Relaxed structures from a DFT study of RuCl2(CO) adsorbed on Ru(0001) precovered with 5.9 Cl per nm²

They can include metastable forms and reference structures, such as a clean host or a free molecule. Learned potentials proposed many of the starting structures, and made any amorphous part.

A slab (CCl8ORu65), relaxed in rev-vdW-DF2 with the first 32 atoms held:
75
Lattice="10.8425 0 0 -5.4212 9.3898 0 0 0 25" pbc="T T F"
Ru 0 1.565 6
Ru 2.711 1.565 6
Ru 5.421 1.565 6
Ru 8.132 1.565 6
Ru -1.355 3.912 6
Ru 1.355 3.912 6
Ru 4.066 3.912 6
Ru 6.777 3.912 6
Ru -2.711 6.26 6
Ru 0 6.26 6
Ru 2.711 6.26 6
Ru 5.421 6.26 6
Ru -4.066 8.607 6
Ru -1.355 8.607 6
Ru 1.355 8.607 6
Ru 4.066 8.607 6
Ru 1.355 0.783 8.138
Ru 4.066 0.783 8.138
Ru 6.777 0.783 8.138
Ru 9.487 0.783 8.138
Ru 0 3.13 8.138
Ru 2.711 3.13 8.138
Ru 5.421 3.13 8.138
Ru 8.132 3.13 8.138
Ru -1.355 5.477 8.138
Ru 1.355 5.477 8.138
Ru 4.066 5.477 8.138
Ru 6.777 5.477 8.138
Ru -2.711 7.825 8.138
Ru 0 7.825 8.138
Ru 2.711 7.825 8.138
Ru 5.421 7.825 8.138
Ru 5.419 1.57 10.25
Ru 0.005 1.552 10.265
Ru 2.71 1.56 10.261
Ru 8.143 1.561 10.257
Ru -1.362 3.92 10.269
Ru 1.368 3.919 10.264
Ru 4.069 3.926 10.28
Ru 6.778 3.924 10.265
Ru 5.438 6.25 10.289
Ru -2.719 6.262 10.284
Ru -0.004 6.265 10.262
Ru 2.728 6.261 10.28
Ru -4.06 8.595 10.283
Ru -1.363 8.602 10.28
Ru 1.368 8.602 10.261
Ru 4.076 8.599 10.268
Ru 1.386 0.81 12.317
Ru 4.093 0.803 12.308
Ru 6.757 0.8 12.293
Ru 9.457 0.811 12.315
Ru 0.003 3.144 12.287
Ru 2.7 3.094 12.319
Ru 5.422 3.11 12.313
Ru 8.141 3.112 12.318
Ru -1.34 5.469 12.32
Ru 1.334 5.47 12.304
Ru 0.045 7.839 12.316
Ru 2.678 7.839 12.323
Ru 4.06 5.462 12.372
Ru 6.791 5.466 12.386
Ru -2.69 7.825 12.368
Ru 5.408 7.861 12.352
Cl 5.353 1.646 14.28
Cl 8.872 1.974 14.347
Cl -0.042 4.828 14.279
Cl 1.889 2.016 14.366
Cl 1.384 7.897 14.377
Ru 6.315 6.273 14.681
Cl 5.105 8.365 14.68
Cl 4.171 5.241 14.764
Cl -2.551 7.609 14.753
C 7.163 4.842 15.474
O 7.652 4.022 16.131

A slab (CCl8ORu65), relaxed in rev-vdW-DF2 with the first 32 atoms held:
75
Lattice="10.8425 0 0 -5.4212 9.3898 0 0 0 25" pbc="T T F"
Ru 0 1.565 6
Ru 2.711 1.565 6
Ru 5.421 1.565 6
Ru 8.132 1.565 6
Ru -1.355 3.912 6
Ru 1.355 3.912 6
Ru 4.066 3.912 6
Ru 6.777 3.912 6
Ru -2.711 6.26 6
Ru 0 6.26 6
Ru 2.711 6.26 6
Ru 5.421 6.26 6
Ru -4.066 8.607 6
Ru -1.355 8.607 6
Ru 1.355 8.607 6
Ru 4.066 8.607 6
Ru 1.355 0.783 8.138
Ru 4.066 0.783 8.138
Ru 6.777 0.783 8.138
Ru 9.487 0.783 8.138
Ru 0 3.13 8.138
Ru 2.711 3.13 8.138
Ru 5.421 3.13 8.138
Ru 8.132 3.13 8.138
Ru -1.355 5.477 8.138
Ru 1.355 5.477 8.138
Ru 4.066 5.477 8.138
Ru 6.777 5.477 8.138
Ru -2.711 7.825 8.138
Ru 0 7.825 8.138
Ru 2.711 7.825 8.138
Ru 5.421 7.825 8.138
Ru 6.783 3.92 10.25
Ru 0 1.567 10.269
Ru 2.715 1.568 10.258
Ru 5.413 1.561 10.264
Ru 8.144 1.567 10.269
Ru -1.343 3.923 10.265
Ru 1.366 3.904 10.268
Ru 4.068 3.924 10.284
Ru -2.703 6.264 10.268
Ru -0.004 6.266 10.281
Ru 2.731 6.26 10.277
Ru 5.438 6.251 10.294
Ru -4.066 8.598 10.273
Ru -1.35 8.608 10.271
Ru 1.355 8.6 10.282
Ru 4.067 8.605 10.265
Ru 1.378 0.813 12.305
Ru 4.077 0.767 12.314
Ru 6.792 0.814 12.305
Ru 9.493 0.759 12.325
Ru 2.704 3.097 12.325
Ru 5.448 3.118 12.308
Ru 8.117 3.143 12.3
Ru -0.025 3.16 12.337
Ru -1.369 5.45 12.334
Ru 1.377 5.491 12.297
Ru -2.729 7.821 12.338
Ru 2.697 7.812 12.323
Ru 4.058 5.448 12.392
Ru 6.808 5.463 12.353
Ru -0.015 7.84 12.375
Ru 5.391 7.891 12.359
Cl 6.873 2.412 14.251
Cl 1.48 6.905 14.28
Cl 4.881 0.017 14.407
Cl 1.858 2.059 14.359
Cl -0.827 4.316 14.389
Cl 4.59 8.966 14.395
Ru 6.047 6.141 14.577
Cl -3.009 7.647 14.71
Cl 4.014 5.023 14.761
C 6.914 5.106 15.825
O 7.488 4.484 16.616

A slab (CCl8ORu65), relaxed in rev-vdW-DF2 with the first 32 atoms held:
75
Lattice="10.8425 0 0 -5.4212 9.3898 0 0 0 25" pbc="T T F"
Ru 0 1.565 6
Ru 2.711 1.565 6
Ru 5.421 1.565 6
Ru 8.132 1.565 6
Ru -1.355 3.912 6
Ru 1.355 3.912 6
Ru 4.066 3.912 6
Ru 6.777 3.912 6
Ru -2.711 6.26 6
Ru 0 6.26 6
Ru 2.711 6.26 6
Ru 5.421 6.26 6
Ru -4.066 8.607 6
Ru -1.355 8.607 6
Ru 1.355 8.607 6
Ru 4.066 8.607 6
Ru 1.355 0.783 8.138
Ru 4.066 0.783 8.138
Ru 6.777 0.783 8.138
Ru 9.487 0.783 8.138
Ru 0 3.13 8.138
Ru 2.711 3.13 8.138
Ru 5.421 3.13 8.138
Ru 8.132 3.13 8.138
Ru -1.355 5.477 8.138
Ru 1.355 5.477 8.138
Ru 4.066 5.477 8.138
Ru 6.777 5.477 8.138
Ru -2.711 7.825 8.138
Ru 0 7.825 8.138
Ru 2.711 7.825 8.138
Ru 5.421 7.825 8.138
Ru -0.008 1.573 10.264
Ru 2.711 1.567 10.257
Ru 5.423 1.572 10.292
Ru 8.134 1.556 10.284
Ru -1.341 3.912 10.266
Ru 1.365 3.916 10.263
Ru 4.06 3.9 10.293
Ru 6.764 3.91 10.283
Ru 2.714 6.246 10.276
Ru -2.707 6.258 10.257
Ru 0.01 6.268 10.271
Ru 5.423 6.254 10.262
Ru -4.079 8.609 10.264
Ru -1.337 8.597 10.268
Ru 1.346 8.604 10.273
Ru 4.073 8.618 10.28
Ru 1.359 0.783 12.308
Ru 4.042 0.757 12.313
Ru 6.782 0.763 12.33
Ru 0.017 3.111 12.312
Ru 8.136 3.166 12.309
Ru -1.364 5.473 12.298
Ru 1.366 5.47 12.342
Ru 6.81 5.486 12.316
Ru -2.725 7.85 12.293
Ru 2.699 7.843 12.299
Ru 5.425 7.787 12.325
Ru 9.508 0.805 12.395
Ru 2.693 3.112 12.352
Ru 5.435 3.109 12.391
Ru 4.101 5.532 12.354
Ru -0.017 7.803 12.367
Cl -2.842 9.311 14.234
Cl -2.641 4.764 14.261
Cl 2.574 9.296 14.271
Cl -0.366 2.075 14.408
Cl 4.881 6.58 14.396
Ru 3.448 3.8 14.576
Cl 1.605 5.235 14.711
Cl -0.206 7.739 14.669
Cl 5.563 2.799 14.765
C 2.679 2.682 15.814
O 2.189 1.983 16.599

A slab (CCl8ORu65), relaxed in rev-vdW-DF2 with the first 32 atoms held:
75
Lattice="10.8425 0 0 -5.4212 9.3898 0 0 0 25" pbc="T T F"
Ru 0 1.565 6
Ru 2.711 1.565 6
Ru 5.421 1.565 6
Ru 8.132 1.565 6
Ru -1.355 3.912 6
Ru 1.355 3.912 6
Ru 4.066 3.912 6
Ru 6.777 3.912 6
Ru -2.711 6.26 6
Ru 0 6.26 6
Ru 2.711 6.26 6
Ru 5.421 6.26 6
Ru -4.066 8.607 6
Ru -1.355 8.607 6
Ru 1.355 8.607 6
Ru 4.066 8.607 6
Ru 1.355 0.783 8.138
Ru 4.066 0.783 8.138
Ru 6.777 0.783 8.138
Ru 9.487 0.783 8.138
Ru 0 3.13 8.138
Ru 2.711 3.13 8.138
Ru 5.421 3.13 8.138
Ru 8.132 3.13 8.138
Ru -1.355 5.477 8.138
Ru 1.355 5.477 8.138
Ru 4.066 5.477 8.138
Ru 6.777 5.477 8.138
Ru -2.711 7.825 8.138
Ru 0 7.825 8.138
Ru 2.711 7.825 8.138
Ru 5.421 7.825 8.138
Ru 0.004 1.562 10.28
Ru 2.715 1.572 10.279
Ru 5.418 1.558 10.278
Ru 8.14 1.562 10.264
Ru -1.353 3.914 10.255
Ru 1.359 3.904 10.255
Ru 4.059 3.911 10.269
Ru 6.787 3.908 10.266
Ru -2.703 6.267 10.26
Ru -0.005 6.268 10.264
Ru 2.721 6.259 10.287
Ru 5.42 6.251 10.272
Ru -4.051 8.608 10.273
Ru -1.358 8.62 10.272
Ru 1.354 8.597 10.272
Ru 4.07 8.603 10.27
Ru 6.804 0.814 12.313
Ru 9.488 0.764 12.316
Ru 2.674 3.147 12.341
Ru 8.13 3.098 12.319
Ru -0.026 3.157 12.321
Ru 5.409 3.155 12.31
Ru -1.352 5.441 12.313
Ru 4.082 5.435 12.349
Ru 1.362 5.488 12.31
Ru 6.811 5.512 12.308
Ru -2.712 7.793 12.324
Ru 0.006 7.811 12.314
Ru 5.418 7.827 12.318
Ru 1.354 0.793 12.353
Ru 4.083 0.772 12.363
Ru 2.715 7.829 12.352
Cl 1.168 7.007 14.279
Cl 4.175 8.597 14.298
Cl 7.446 1.932 14.369
Cl -0.854 4.238 14.359
Cl -3.524 6.759 14.363
Cl 4.857 4.224 14.487
Cl 4.428 0.564 14.719
Ru 3.073 2.617 14.714
Cl 1.288 1.083 14.75
C 2.127 3.932 15.572
O 1.634 4.707 16.282

A slab (CCl8ORu65), relaxed in rev-vdW-DF2 with the first 32 atoms held:
75
Lattice="10.8425 0 0 -5.4212 9.3898 0 0 0 25" pbc="T T F"
Ru 0 1.565 6
Ru 2.711 1.565 6
Ru 5.421 1.565 6
Ru 8.132 1.565 6
Ru -1.355 3.912 6
Ru 1.355 3.912 6
Ru 4.066 3.912 6
Ru 6.777 3.912 6
Ru -2.711 6.26 6
Ru 0 6.26 6
Ru 2.711 6.26 6
Ru 5.421 6.26 6
Ru -4.066 8.607 6
Ru -1.355 8.607 6
Ru 1.355 8.607 6
Ru 4.066 8.607 6
Ru 1.355 0.783 8.138
Ru 4.066 0.783 8.138
Ru 6.777 0.783 8.138
Ru 9.487 0.783 8.138
Ru 0 3.13 8.138
Ru 2.711 3.13 8.138
Ru 5.421 3.13 8.138
Ru 8.132 3.13 8.138
Ru -1.355 5.477 8.138
Ru 1.355 5.477 8.138
Ru 4.066 5.477 8.138
Ru 6.777 5.477 8.138
Ru -2.711 7.825 8.138
Ru 0 7.825 8.138
Ru 2.711 7.825 8.138
Ru 5.421 7.825 8.138
Ru 5.419 1.57 10.25
Ru 0.005 1.552 10.265
Ru 2.71 1.56 10.261
Ru 8.143 1.561 10.257
Ru -1.362 3.92 10.269
Ru 1.368 3.919 10.265
Ru 4.069 3.926 10.279
Ru 6.778 3.924 10.265
Ru -2.719 6.262 10.284
Ru -0.004 6.264 10.262
Ru 2.728 6.261 10.28
Ru 5.438 6.25 10.289
Ru -4.06 8.595 10.283
Ru -1.363 8.602 10.28
Ru 1.368 8.602 10.261
Ru 4.076 8.599 10.268
Ru 1.386 0.81 12.317
Ru 4.093 0.803 12.308
Ru 6.757 0.8 12.293
Ru 9.457 0.811 12.315
Ru 0.003 3.144 12.288
Ru 2.7 3.094 12.319
Ru 5.422 3.11 12.313
Ru 8.14 3.112 12.318
Ru -1.341 5.47 12.321
Ru 1.334 5.471 12.304
Ru 0.045 7.839 12.316
Ru 2.677 7.839 12.324
Ru 4.06 5.463 12.372
Ru 6.791 5.465 12.387
Ru -2.69 7.825 12.368
Ru 5.408 7.861 12.352
Cl 5.348 1.65 14.281
Cl 8.872 1.976 14.347
Cl -0.041 4.835 14.28
Cl 1.882 2.019 14.365
Cl 1.383 7.906 14.377
Ru 6.312 6.274 14.68
Cl 5.102 8.366 14.679
Cl 4.167 5.243 14.764
Cl -2.555 7.612 14.753
C 7.166 4.847 15.474
O 7.664 4.032 16.13
